Relaxed structures from a DFT study of interstitial Li at the inversion domain boundary of the type IDB* on (10-10) in GaN (P63mc)

They can include metastable forms and reference structures, such as a clean host or a free molecule. Learned potentials proposed many of the starting structures, and made any amorphous part.

A guest at one site (Ga144LiN144, charge +1), relaxed in r2SCAN:
289
Lattice="9.551 0 0 0 10.3685 0 0 0 33.1744" pbc="T T T"
N 0 3.192 0.878
N 3.184 3.192 0.879
N 6.368 3.192 0.879
Ga 0 5.145 0.881
Ga 3.184 5.145 0.881
Ga 6.368 5.145 0.881
N 0 8.376 0.879
N 3.184 8.376 0.878
N 6.368 8.376 0.878
Ga 0 10.329 0.882
Ga 3.184 10.329 0.881
Ga 6.368 10.329 0.881
N 1.592 0.6 1.796
N 4.776 0.6 1.796
N 7.959 0.6 1.796
Ga 1.592 2.552 1.796
Ga 4.776 2.552 1.796
Ga 7.96 2.552 1.796
N 1.592 5.784 1.796
N 4.776 5.784 1.796
N 7.96 5.784 1.796
Ga 1.592 7.736 1.796
Ga 4.776 7.736 1.796
Ga 7.959 7.736 1.796
N 1.592 3.192 3.634
N 4.776 3.192 3.634
N 7.96 3.192 3.634
Ga 1.592 5.146 3.635
Ga 4.776 5.146 3.635
Ga 7.96 5.146 3.635
N 1.592 8.376 3.634
N 4.776 8.376 3.634
N 7.96 8.376 3.634
Ga 1.592 10.33 3.635
Ga 4.776 10.33 3.635
Ga 7.96 10.33 3.635
Ga 0 2.547 4.542
Ga 3.184 2.547 4.542
Ga 6.368 2.547 4.542
Ga 0 7.731 4.542
Ga 3.184 7.731 4.542
Ga 6.368 7.731 4.542
N 0 0.598 4.552
N 3.184 0.598 4.552
N 6.368 0.598 4.552
N 0 5.782 4.552
N 3.184 5.782 4.552
N 6.368 5.782 4.552
N 0 3.199 6.386
N 3.184 3.199 6.386
N 6.368 3.199 6.386
Ga 0 5.143 6.395
Ga 3.184 5.143 6.395
Ga 6.368 5.143 6.395
N 0 8.383 6.386
N 3.184 8.383 6.386
N 6.368 8.383 6.386
Ga 0 10.327 6.395
Ga 3.184 10.327 6.395
Ga 6.368 10.327 6.395
N 1.592 0.586 7.279
N 4.776 0.587 7.278
N 7.959 0.586 7.279
Ga 1.592 2.567 7.266
Ga 4.776 2.568 7.266
Ga 7.96 2.567 7.266
N 1.592 5.77 7.28
N 4.776 5.77 7.28
N 7.96 5.77 7.28
Ga 1.592 7.751 7.266
Ga 4.776 7.751 7.266
Ga 7.959 7.751 7.266
Ga 1.592 0.651 9.218
Ga 4.776 0.652 9.216
Ga 7.959 0.651 9.218
N 1.592 2.632 9.218
N 4.776 2.633 9.219
N 7.96 2.632 9.218
Ga 1.592 5.836 9.22
Ga 4.776 5.836 9.22
Ga 7.96 5.836 9.22
N 1.592 7.817 9.218
N 4.776 7.816 9.217
N 7.959 7.817 9.218
N 0 0.022 10.111
N 3.185 0.022 10.11
N 6.367 0.022 10.11
Ga 0 3.262 10.09
Ga 3.183 3.263 10.09
Ga 6.368 3.263 10.09
N 0 5.207 10.114
N 3.184 5.207 10.114
N 6.368 5.207 10.114
Ga 0 8.446 10.089
Ga 3.184 8.446 10.089
Ga 6.367 8.446 10.089
Ga 0 0.676 11.94
Ga 3.187 0.677 11.939
Ga 6.365 0.677 11.939
N 0 2.625 11.948
N 3.182 2.627 11.947
N 6.369 2.627 11.947
Ga 0 5.861 11.945
Ga 3.184 5.861 11.944
Ga 6.368 5.861 11.944
N 0 7.81 11.946
N 3.185 7.81 11.945
N 6.366 7.81 11.945
Ga 4.776 3.266 12.847
Ga 1.594 8.447 12.849
Ga 7.958 8.447 12.849
N 1.595 0.033 12.856
N 4.776 0.035 12.866
N 7.956 0.033 12.856
Ga 1.59 3.265 12.853
Ga 7.961 3.265 12.853
N 1.592 5.218 12.867
N 4.776 5.22 12.865
N 7.96 5.218 12.867
Ga 4.776 8.449 12.851
Ga 1.606 0.68 14.675
Ga 4.776 0.677 14.694
Ga 7.946 0.68 14.675
N 1.589 2.631 14.711
N 4.776 2.63 14.696
N 7.962 2.631 14.711
Ga 1.594 5.857 14.694
Ga 4.776 5.867 14.691
Ga 7.957 5.857 14.694
N 1.597 7.809 14.7
N 4.776 7.819 14.704
N 7.955 7.809 14.7
N 0 0.02 15.57
N 3.182 0.043 15.625
N 6.37 0.043 15.625
Ga 0 3.268 15.622
Ga 3.191 3.276 15.6
Ga 6.36 3.276 15.6
N 0 5.22 15.631
N 3.186 5.228 15.624
N 6.365 5.228 15.624
Ga 0 8.432 15.594
Ga 3.184 8.458 15.611
Ga 6.367 8.458 15.611
Ga 0 0.609 17.36
N 3.198 2.638 17.448
N 6.353 2.638 17.448
Ga 3.194 5.884 17.449
Ga 6.357 5.884 17.449
Ga 3.185 0.683 17.455
Ga 6.366 0.683 17.455
N 0 2.617 17.496
Ga 0 5.882 17.452
N 0 7.835 17.457
N 3.184 7.833 17.462
N 6.367 7.833 17.462
Ga 1.654 3.333 18.34
Ga 7.898 3.333 18.34
N 4.776 0.048 18.386
N 1.579 0.062 18.391
N 7.972 0.062 18.391
Ga 4.776 3.281 18.375
N 4.776 5.231 18.379
N 1.597 5.256 18.38
N 7.955 5.256 18.38
Ga 1.594 8.459 18.379
Ga 4.776 8.461 18.382
Ga 7.958 8.459 18.379
Li 0 1.885 19.298
Ga 4.776 0.679 20.223
N 1.563 2.616 20.203
N 4.776 2.632 20.216
N 7.988 2.616 20.203
Ga 1.596 5.877 20.228
Ga 4.776 5.85 20.223
Ga 7.955 5.877 20.228
N 1.595 7.831 20.223
N 4.776 7.804 20.217
N 7.957 7.831 20.223
Ga 1.67 0.606 20.276
Ga 7.881 0.606 20.276
N 0 0.057 21.129
Ga 3.178 3.27 21.135
Ga 6.373 3.27 21.135
N 3.178 5.218 21.138
N 6.373 5.218 21.138
N 0 5.253 21.148
Ga 0 8.458 21.143
N 3.221 0.017 21.172
N 6.33 0.017 21.172
Ga 0 3.333 21.215
Ga 3.198 8.431 21.151
Ga 6.354 8.431 21.151
Ga 0 0.676 23.004
Ga 3.191 0.673 23.024
Ga 6.36 0.673 23.025
N 0 2.622 22.997
N 3.18 2.616 22.967
N 6.372 2.616 22.967
Ga 0 5.874 23.016
Ga 3.183 5.851 23.001
Ga 6.368 5.851 23.001
N 0 7.815 22.977
N 3.185 7.796 22.983
N 6.366 7.796 22.983
N 1.591 0.045 23.873
N 4.776 0.04 23.89
N 7.96 0.045 23.873
Ga 1.599 3.248 23.886
Ga 4.776 3.247 23.867
Ga 7.952 3.248 23.886
N 1.591 5.228 23.875
N 4.776 5.223 23.87
N 7.96 5.228 23.875
Ga 1.595 8.432 23.877
Ga 4.776 8.424 23.883
Ga 7.957 8.432 23.877
N 1.594 3.179 25.817
N 4.776 3.175 25.805
N 7.957 3.179 25.817
Ga 1.592 5.161 25.834
Ga 4.776 5.157 25.829
Ga 7.959 5.161 25.834
N 1.593 8.363 25.812
N 4.776 8.36 25.817
N 7.959 8.363 25.812
Ga 1.591 10.343 25.833
Ga 4.776 10.339 25.843
Ga 7.96 10.343 25.834
N 0 0.607 26.708
N 3.182 0.606 26.71
N 6.369 0.606 26.71
Ga 3.186 2.55 26.704
Ga 6.365 2.55 26.704
Ga 0 2.551 26.704
N 0 5.792 26.708
N 3.185 5.789 26.707
N 6.366 5.789 26.707
Ga 0 7.736 26.702
Ga 3.183 7.733 26.705
Ga 6.368 7.733 26.705
N 0 3.19 28.541
N 3.185 3.189 28.541
N 6.367 3.189 28.541
N 0 8.374 28.54
N 3.183 8.374 28.541
N 6.368 8.374 28.541
Ga 0 5.139 28.558
Ga 3.184 5.139 28.557
Ga 6.367 5.139 28.557
Ga 0 10.324 28.558
Ga 3.183 10.323 28.56
Ga 6.369 10.323 28.56
N 1.592 0.6 29.46
N 4.776 0.599 29.46
N 7.96 0.6 29.46
Ga 1.592 2.553 29.464
Ga 4.776 2.553 29.465
Ga 7.959 2.553 29.464
N 1.592 5.783 29.459
N 4.776 5.784 29.46
N 7.959 5.783 29.459
Ga 1.592 7.737 29.464
Ga 4.776 7.737 29.464
Ga 7.96 7.737 29.464
N 1.592 3.192 31.297
N 4.776 3.192 31.298
N 7.959 3.192 31.297
Ga 1.592 5.144 31.304
Ga 4.776 5.144 31.304
Ga 7.959 5.144 31.304
N 1.592 8.376 31.297
N 4.776 8.376 31.297
N 7.96 8.376 31.297
Ga 1.592 10.328 31.305
Ga 4.776 10.328 31.305
Ga 7.96 10.328 31.305
N 0 0.6 32.216
N 3.184 0.6 32.215
N 6.368 0.6 32.215
Ga 0 2.553 32.218
Ga 3.184 2.553 32.219
Ga 6.368 2.553 32.219
N 0 5.784 32.215
N 3.184 5.784 32.215
N 6.368 5.784 32.215
Ga 0 7.737 32.219
Ga 3.184 7.737 32.218
Ga 6.368 7.737 32.218

A guest at one site (Ga144LiN144, charge +1), relaxed in r2SCAN:
289
Lattice="9.551 0 0 0 10.3685 0 0 0 33.1744" pbc="T T T"
N 0.001 3.197 0.875
N 3.183 3.197 0.875
N 6.368 3.197 0.876
Ga 0 5.15 0.869
Ga 3.184 5.15 0.869
Ga 6.368 5.15 0.869
N 0 8.381 0.874
N 3.184 8.381 0.874
N 6.368 8.381 0.873
Ga 0 10.334 0.866
Ga 3.184 10.334 0.866
Ga 6.368 10.334 0.865
N 1.592 0.605 1.79
N 4.777 0.605 1.789
N 7.959 0.605 1.789
Ga 1.592 2.557 1.783
Ga 4.775 2.557 1.783
Ga 7.96 2.557 1.783
N 1.592 5.788 1.794
N 4.776 5.788 1.794
N 7.96 5.788 1.794
Ga 1.592 7.741 1.782
Ga 4.776 7.741 1.782
Ga 7.959 7.741 1.782
N 1.592 3.197 3.632
N 4.774 3.197 3.631
N 7.961 3.197 3.631
Ga 1.592 5.15 3.625
Ga 4.776 5.151 3.625
Ga 7.959 5.151 3.625
N 1.592 8.38 3.63
N 4.776 8.381 3.629
N 7.959 8.381 3.629
Ga 1.592 10.334 3.618
Ga 4.779 10.334 3.617
Ga 7.956 10.334 3.617
N 3.186 0.605 4.54
N 6.368 0.603 4.55
N 9.549 0.605 4.54
Ga 0.002 2.555 4.532
Ga 3.183 2.555 4.532
Ga 6.368 2.553 4.526
Ga -0.001 7.733 4.527
Ga 3.185 7.733 4.527
Ga 6.368 7.737 4.529
N 0 5.785 4.552
N 3.184 5.785 4.552
N 6.368 5.788 4.55
N 0.004 3.203 6.392
N 3.18 3.203 6.392
N 6.368 3.206 6.375
Ga -0.001 5.151 6.391
Ga 3.185 5.151 6.391
Ga 6.368 5.152 6.388
N 3.185 8.387 6.378
N 6.368 8.39 6.38
N 9.55 8.387 6.378
Ga 3.199 10.326 6.363
Ga 6.368 10.331 6.386
Ga 9.536 10.326 6.363
N 1.592 0.587 7.234
Ga 4.781 2.57 7.249
Ga 7.954 2.57 7.249
N 4.774 0.59 7.28
N 7.962 0.59 7.28
Ga 1.592 2.571 7.269
N 1.592 5.779 7.283
N 4.777 5.779 7.281
N 7.958 5.779 7.281
Ga 1.592 7.759 7.252
Ga 4.777 7.761 7.258
Ga 7.958 7.761 7.258
Ga 1.592 0.542 9.12
Ga 4.777 0.659 9.218
Ga 7.958 0.659 9.218
N 1.592 2.611 9.247
N 4.791 2.641 9.204
N 7.945 2.641 9.204
Ga 1.592 5.867 9.217
Ga 4.787 5.863 9.217
Ga 7.949 5.863 9.217
N 4.778 7.839 9.215
N 7.958 7.839 9.215
N 1.592 7.85 9.213
Ga 3.238 3.324 10.049
Ga 9.497 3.324 10.049
N 0.009 0.041 10.126
N 3.175 0.041 10.126
N 6.368 0.034 10.12
Ga 6.368 3.274 10.096
N 3.186 5.241 10.112
N 6.368 5.216 10.115
N 9.549 5.241 10.112
Ga 3.19 8.449 10.104
Ga 9.545 8.448 10.104
Ga 6.368 8.456 10.102
Li 1.592 1.896 11.03
N 0.029 2.613 11.931
N 3.155 2.613 11.931
N 6.368 2.629 11.945
N 6.368 7.801 11.947
Ga 3.26 0.609 12.009
Ga 9.476 0.609 12.009
Ga 6.368 0.681 11.957
Ga 3.188 5.874 11.963
Ga 6.368 5.851 11.959
Ga 9.547 5.874 11.963
N 3.187 7.824 11.954
N 9.548 7.824 11.954
N 4.812 0.013 12.9
N 7.923 0.013 12.9
N 1.592 0.051 12.86
Ga 4.769 3.26 12.869
Ga 7.966 3.26 12.869
N 1.592 5.246 12.879
N 4.771 5.212 12.868
N 7.965 5.212 12.868
Ga 1.592 8.448 12.878
Ga 4.79 8.423 12.886
Ga 7.946 8.422 12.886
Ga 1.592 3.322 12.951
Ga 1.592 0.676 14.725
Ga 4.783 0.673 14.743
Ga 7.952 0.673 14.743
N 1.592 2.63 14.733
N 4.771 2.624 14.702
N 7.964 2.624 14.702
Ga 1.592 5.874 14.735
Ga 4.776 5.851 14.722
Ga 7.959 5.851 14.722
N 1.592 7.823 14.712
N 4.777 7.803 14.717
N 7.958 7.803 14.717
N 0.001 0.035 15.629
N 3.183 0.035 15.629
N 6.368 0.029 15.645
Ga 6.368 3.263 15.633
N 0.001 5.219 15.631
N 3.183 5.219 15.631
N 6.368 5.213 15.628
Ga 3.186 8.449 15.642
Ga 6.368 8.442 15.646
Ga 9.549 8.449 15.642
Ga 3.191 3.268 15.653
Ga 9.544 3.268 15.653
Ga 0.001 0.67 17.483
Ga 3.183 0.67 17.483
Ga 6.368 0.67 17.49
N 3.186 2.623 17.473
N 6.368 2.624 17.463
N 9.55 2.623 17.473
Ga -0.001 5.857 17.482
Ga 3.185 5.857 17.482
Ga 6.368 5.853 17.479
N 0 7.809 17.469
N 3.184 7.809 17.469
N 6.368 7.805 17.472
N 1.592 0.031 18.388
N 4.774 0.031 18.39
N 7.961 0.031 18.39
Ga 1.592 3.264 18.398
Ga 4.778 3.263 18.397
Ga 7.957 3.263 18.397
N 1.592 5.216 18.387
N 4.776 5.215 18.387
N 7.959 5.215 18.387
Ga 1.592 8.447 18.396
Ga 4.776 8.446 18.397
Ga 7.959 8.446 18.397
Ga 1.592 0.668 20.237
Ga 4.775 0.668 20.238
Ga 7.96 0.668 20.238
N 1.592 2.622 20.226
N 4.777 2.622 20.226
N 7.959 2.622 20.226
Ga 1.592 5.853 20.236
Ga 4.776 5.853 20.236
Ga 7.959 5.853 20.236
N 1.592 7.807 20.225
N 4.776 7.806 20.226
N 7.96 7.806 20.226
N 0.001 0.031 21.144
N 3.183 0.031 21.144
N 6.368 0.031 21.144
Ga 0 3.266 21.143
Ga 3.184 3.266 21.143
Ga 6.368 3.266 21.145
N 0 5.215 21.143
N 3.184 5.215 21.143
N 6.368 5.215 21.144
Ga 6.368 8.45 21.144
Ga 0 8.45 21.144
Ga 3.184 8.45 21.144
Ga 0 0.67 22.997
Ga 3.184 0.67 22.997
Ga 6.368 0.67 22.997
N 0 2.614 22.977
N 3.184 2.614 22.977
N 6.368 2.614 22.978
Ga 0 5.854 22.997
Ga 3.184 5.854 22.997
Ga 6.368 5.854 22.997
N 0 7.798 22.978
N 3.184 7.798 22.978
N 6.368 7.798 22.978
N 1.592 0.041 23.872
N 4.776 0.041 23.871
N 7.96 0.041 23.871
Ga 1.592 3.245 23.868
Ga 4.776 3.244 23.868
Ga 7.96 3.244 23.868
N 1.592 5.225 23.871
N 4.776 5.225 23.871
N 7.96 5.225 23.871
Ga 1.592 8.429 23.868
Ga 4.776 8.429 23.868
Ga 7.96 8.429 23.868
N 1.592 3.181 25.81
N 4.776 3.181 25.81
N 7.959 3.181 25.81
Ga 1.592 5.162 25.82
Ga 4.776 5.162 25.82
Ga 7.959 5.162 25.82
N 1.592 8.365 25.81
N 4.776 8.365 25.81
N 7.959 8.365 25.81
Ga 1.592 10.346 25.82
Ga 4.776 10.346 25.82
Ga 7.959 10.346 25.82
N 0 0.609 26.704
N 3.184 0.609 26.704
N 6.368 0.609 26.703
Ga 0 2.553 26.691
Ga 3.184 2.553 26.691
Ga 6.368 2.553 26.691
N 0 5.793 26.704
N 3.184 5.793 26.704
N 6.368 5.793 26.704
Ga 0 7.737 26.691
Ga 3.184 7.737 26.691
Ga 6.368 7.737 26.691
N 0 3.193 28.537
N 3.184 3.193 28.537
N 6.368 3.193 28.537
Ga 0 5.143 28.544
Ga 3.184 5.143 28.544
Ga 6.368 5.143 28.544
N 0 8.377 28.537
N 3.184 8.377 28.537
N 6.368 8.377 28.537
Ga 0 10.327 28.544
Ga 3.184 10.327 28.544
Ga 6.368 10.327 28.544
N 1.592 0.603 29.455
N 4.776 0.603 29.455
N 7.96 0.603 29.455
Ga 1.592 2.557 29.451
Ga 4.776 2.557 29.451
Ga 7.959 2.557 29.451
N 1.592 5.787 29.456
N 4.776 5.787 29.456
N 7.959 5.787 29.456
Ga 1.592 7.741 29.451
Ga 4.776 7.741 29.451
Ga 7.959 7.741 29.451
N 1.592 3.196 31.293
N 4.776 3.196 31.294
N 7.959 3.196 31.294
Ga 1.592 5.148 31.291
Ga 4.776 5.148 31.291
Ga 7.96 5.148 31.291
N 1.592 8.38 31.293
N 4.776 8.38 31.293
N 7.96 8.38 31.293
Ga 1.592 10.333 31.29
Ga 4.776 10.333 31.29
Ga 7.96 10.333 31.289
N 0 0.604 32.21
N 3.184 0.604 32.21
N 6.368 0.605 32.209
Ga 0 2.557 32.205
Ga 3.184 2.557 32.205
Ga 6.368 2.557 32.205
N 0 5.788 32.212
N 3.184 5.788 32.212
N 6.368 5.788 32.212
Ga 0 7.741 32.205
Ga 3.184 7.741 32.205
Ga 6.368 7.741 32.204

A guest at one site (Ga144LiN144, charge +1), relaxed in r2SCAN:
289
Lattice="9.551 0 0 0 10.3685 0 0 0 33.1744" pbc="T T T"
N 0.003 3.195 0.871
N 3.186 3.195 0.871
N 6.37 3.195 0.872
Ga 0.003 5.148 0.866
Ga 3.187 5.148 0.866
Ga 6.37 5.147 0.865
N 0.003 8.379 0.873
N 3.187 8.379 0.873
N 6.37 8.379 0.871
Ga 0.003 10.332 0.865
Ga 3.187 10.332 0.865
Ga 6.37 10.332 0.865
N 1.595 0.602 1.79
N 4.778 0.602 1.789
N 7.962 0.602 1.789
Ga 1.595 2.555 1.779
Ga 4.778 2.554 1.778
Ga 7.963 2.554 1.778
N 1.595 5.787 1.791
N 4.78 5.786 1.791
N 7.961 5.786 1.791
Ga 1.595 7.739 1.78
Ga 4.779 7.739 1.78
Ga 7.961 7.739 1.78
N 1.595 3.196 3.628
N 4.777 3.194 3.626
N 7.963 3.194 3.626
Ga 1.595 5.149 3.621
Ga 4.781 5.147 3.621
Ga 7.96 5.147 3.621
N 1.595 8.378 3.629
N 4.78 8.378 3.627
N 7.96 8.378 3.627
Ga 1.595 10.332 3.619
Ga 4.778 10.331 3.619
Ga 7.963 10.331 3.619
N 0.003 0.601 4.545
N 3.186 0.601 4.545
N 6.37 0.598 4.544
Ga 0.004 2.55 4.525
Ga 6.37 2.548 4.519
Ga 3.185 2.55 4.525
N 0 5.784 4.545
N 3.189 5.784 4.545
Ga 0 7.734 4.525
Ga 3.189 7.734 4.525
Ga 6.37 7.731 4.53
N 6.37 5.782 4.554
N 0.002 3.2 6.382
N 3.187 3.201 6.382
N 6.37 3.2 6.368
Ga 3.193 5.145 6.378
Ga 6.37 5.145 6.393
Ga 9.548 5.145 6.378
N 3.194 8.389 6.376
N 6.37 8.376 6.385
N 9.547 8.389 6.376
Ga 0.003 10.332 6.38
Ga 3.187 10.332 6.38
Ga 6.37 10.318 6.375
Ga 4.786 2.556 7.235
Ga 7.954 2.556 7.234
N 1.595 5.791 7.248
Ga 1.595 7.781 7.235
N 1.595 0.593 7.28
N 4.781 0.58 7.269
N 7.959 0.58 7.269
Ga 1.595 2.572 7.255
N 4.775 5.766 7.291
N 7.966 5.766 7.291
Ga 4.778 7.75 7.264
Ga 7.963 7.75 7.264
Ga 4.792 0.63 9.204
Ga 7.949 0.63 9.204
Ga 1.595 0.655 9.216
N 4.818 2.617 9.189
N 7.923 2.617 9.189
N 1.595 2.656 9.227
Ga 4.772 5.839 9.229
Ga 7.969 5.839 9.229
Ga 1.595 5.897 9.154
N 1.595 7.85 9.202
N 4.773 7.816 9.223
N 7.967 7.816 9.223
Ga 3.262 3.2 10.044
Ga 9.478 3.2 10.044
N 0 0.043 10.112
N 3.19 0.043 10.112
N 6.37 0.017 10.116
Ga 6.37 3.272 10.104
N 0.033 5.196 10.135
N 3.156 5.196 10.135
N 6.37 5.214 10.123
Ga 6.37 8.441 10.103
Ga 0.001 8.466 10.094
Ga 3.188 8.466 10.094
Li 1.594 4.441 11.05
N 6.371 2.639 11.947
N 0.019 2.654 11.94
N 3.171 2.654 11.94
Ga 0.002 0.686 11.957
Ga 3.188 0.686 11.957
Ga 6.37 0.687 11.954
Ga 3.244 5.926 11.999
Ga 6.37 5.876 11.965
Ga 9.497 5.926 11.999
N 0 7.846 11.951
N 3.19 7.846 11.951
N 6.37 7.822 11.954
N 1.595 5.205 12.84
N 1.595 0.057 12.874
N 4.779 0.055 12.869
N 7.962 0.055 12.869
Ga 4.779 3.273 12.875
Ga 7.963 3.273 12.875
N 4.791 5.228 12.884
N 7.949 5.228 12.884
Ga 1.595 8.472 12.878
Ga 4.788 8.473 12.88
Ga 7.953 8.474 12.88
Ga 1.595 3.193 12.979
Ga 1.595 0.653 14.74
Ga 4.779 0.681 14.72
Ga 7.962 0.681 14.72
N 4.776 2.635 14.706
N 7.965 2.635 14.706
Ga 1.595 5.86 14.714
Ga 4.786 5.868 14.732
Ga 7.956 5.868 14.732
N 1.595 7.812 14.702
N 4.78 7.819 14.707
N 7.961 7.819 14.707
N 1.595 2.609 14.769
N 3.192 0.032 15.633
N 6.371 0.041 15.627
N 9.549 0.032 15.633
Ga 6.371 3.268 15.638
N 0.005 5.222 15.623
N 3.185 5.222 15.623
N 6.371 5.221 15.636
Ga 0.001 8.448 15.639
Ga 3.19 8.448 15.639
Ga 6.371 8.457 15.64
Ga 3.202 3.27 15.66
Ga 9.54 3.27 15.66
Ga 0.001 0.671 17.482
Ga 3.189 0.671 17.482
Ga 6.371 0.674 17.478
N 0 2.625 17.478
N 3.191 2.625 17.478
N 6.371 2.628 17.466
Ga 0.005 5.859 17.479
Ga 3.185 5.859 17.479
Ga 6.371 5.86 17.483
N 0.004 7.81 17.466
N 3.187 7.81 17.466
N 6.371 7.812 17.466
N 1.595 0.034 18.386
N 4.78 0.034 18.387
N 7.961 0.034 18.387
Ga 1.595 3.265 18.399
Ga 4.782 3.266 18.4
Ga 7.959 3.266 18.4
N 1.595 5.217 18.384
N 4.777 5.219 18.385
N 7.964 5.219 18.385
Ga 1.595 8.45 18.393
Ga 7.962 8.45 18.394
Ga 4.779 8.45 18.394
Ga 1.595 0.67 20.235
Ga 4.779 0.67 20.236
Ga 7.962 0.67 20.236
N 1.595 2.624 20.226
N 4.78 2.624 20.227
N 7.961 2.624 20.227
Ga 1.595 5.855 20.234
Ga 4.778 5.855 20.235
Ga 7.963 5.855 20.235
N 1.595 7.809 20.223
N 4.779 7.809 20.223
N 7.963 7.809 20.223
N 0.003 0.033 21.142
N 3.187 0.033 21.142
N 6.371 0.033 21.143
Ga 0.003 3.268 21.143
Ga 3.187 3.268 21.143
Ga 6.371 3.268 21.145
N 0.004 5.217 21.142
N 3.187 5.217 21.142
N 6.371 5.218 21.141
Ga 0.003 8.452 21.141
Ga 3.187 8.452 21.141
Ga 6.371 8.452 21.141
Ga 0.003 0.671 22.995
Ga 3.187 0.671 22.995
Ga 6.371 0.671 22.996
N 0.003 2.615 22.976
N 3.187 2.615 22.976
N 6.371 2.615 22.978
Ga 0.003 5.855 22.995
Ga 3.187 5.855 22.995
Ga 6.371 5.856 22.995
N 0.003 7.8 22.975
N 3.187 7.8 22.975
N 6.371 7.8 22.975
N 1.595 0.042 23.869
N 4.779 0.042 23.87
N 7.963 0.042 23.87
Ga 1.595 3.246 23.866
Ga 4.779 3.246 23.867
Ga 7.963 3.246 23.867
N 1.595 5.226 23.869
N 4.779 5.227 23.869
N 7.962 5.227 23.869
Ga 1.595 8.43 23.865
Ga 4.779 8.43 23.865
Ga 7.963 8.43 23.865
N 1.595 3.181 25.808
N 4.779 3.182 25.809
N 7.962 3.182 25.809
Ga 1.595 5.162 25.818
Ga 4.779 5.162 25.818
Ga 7.962 5.162 25.818
N 1.595 8.365 25.808
N 4.779 8.365 25.808
N 7.962 8.365 25.808
Ga 1.595 10.346 25.818
Ga 4.779 10.346 25.818
Ga 7.962 10.346 25.818
N 0.003 0.609 26.702
N 3.187 0.609 26.702
N 6.371 0.609 26.702
Ga 0.003 2.553 26.689
Ga 3.187 2.553 26.689
Ga 6.371 2.553 26.689
N 0.003 5.794 26.702
N 3.187 5.794 26.702
N 6.371 5.794 26.702
Ga 0.003 7.738 26.689
Ga 3.187 7.738 26.689
Ga 6.37 7.738 26.689
N 0.003 3.193 28.535
N 3.187 3.193 28.535
N 6.37 3.193 28.535
Ga 0.003 5.142 28.542
Ga 3.187 5.142 28.542
Ga 6.37 5.142 28.542
N 0.003 8.377 28.535
N 3.187 8.377 28.535
N 6.37 8.377 28.535
Ga 0.003 10.327 28.542
Ga 3.187 10.327 28.542
Ga 6.37 10.327 28.542
Ga 1.595 2.556 29.449
Ga 4.779 2.556 29.449
Ga 7.962 2.556 29.449
Ga 1.595 7.741 29.449
Ga 4.779 7.741 29.449
Ga 7.962 7.741 29.449
N 1.595 0.602 29.453
N 4.779 0.602 29.453
N 7.962 0.602 29.453
N 1.595 5.787 29.454
N 4.779 5.787 29.453
N 7.962 5.787 29.453
N 1.595 3.195 31.291
N 4.778 3.195 31.291
N 7.962 3.195 31.291
Ga 1.595 5.147 31.289
Ga 4.778 5.147 31.288
Ga 7.962 5.147 31.288
N 1.595 8.379 31.291
N 4.778 8.379 31.291
N 7.962 8.379 31.291
Ga 1.595 10.331 31.288
Ga 4.779 10.331 31.288
Ga 7.962 10.331 31.288
N 0.003 0.603 32.208
N 3.187 0.603 32.208
N 6.37 0.603 32.208
Ga 0.003 2.556 32.202
Ga 3.186 2.556 32.202
Ga 6.37 2.556 32.202
N 0.003 5.787 32.209
N 3.187 5.787 32.209
N 6.37 5.787 32.208
Ga 0.003 7.74 32.203
Ga 3.187 7.74 32.203
Ga 6.37 7.74 32.202
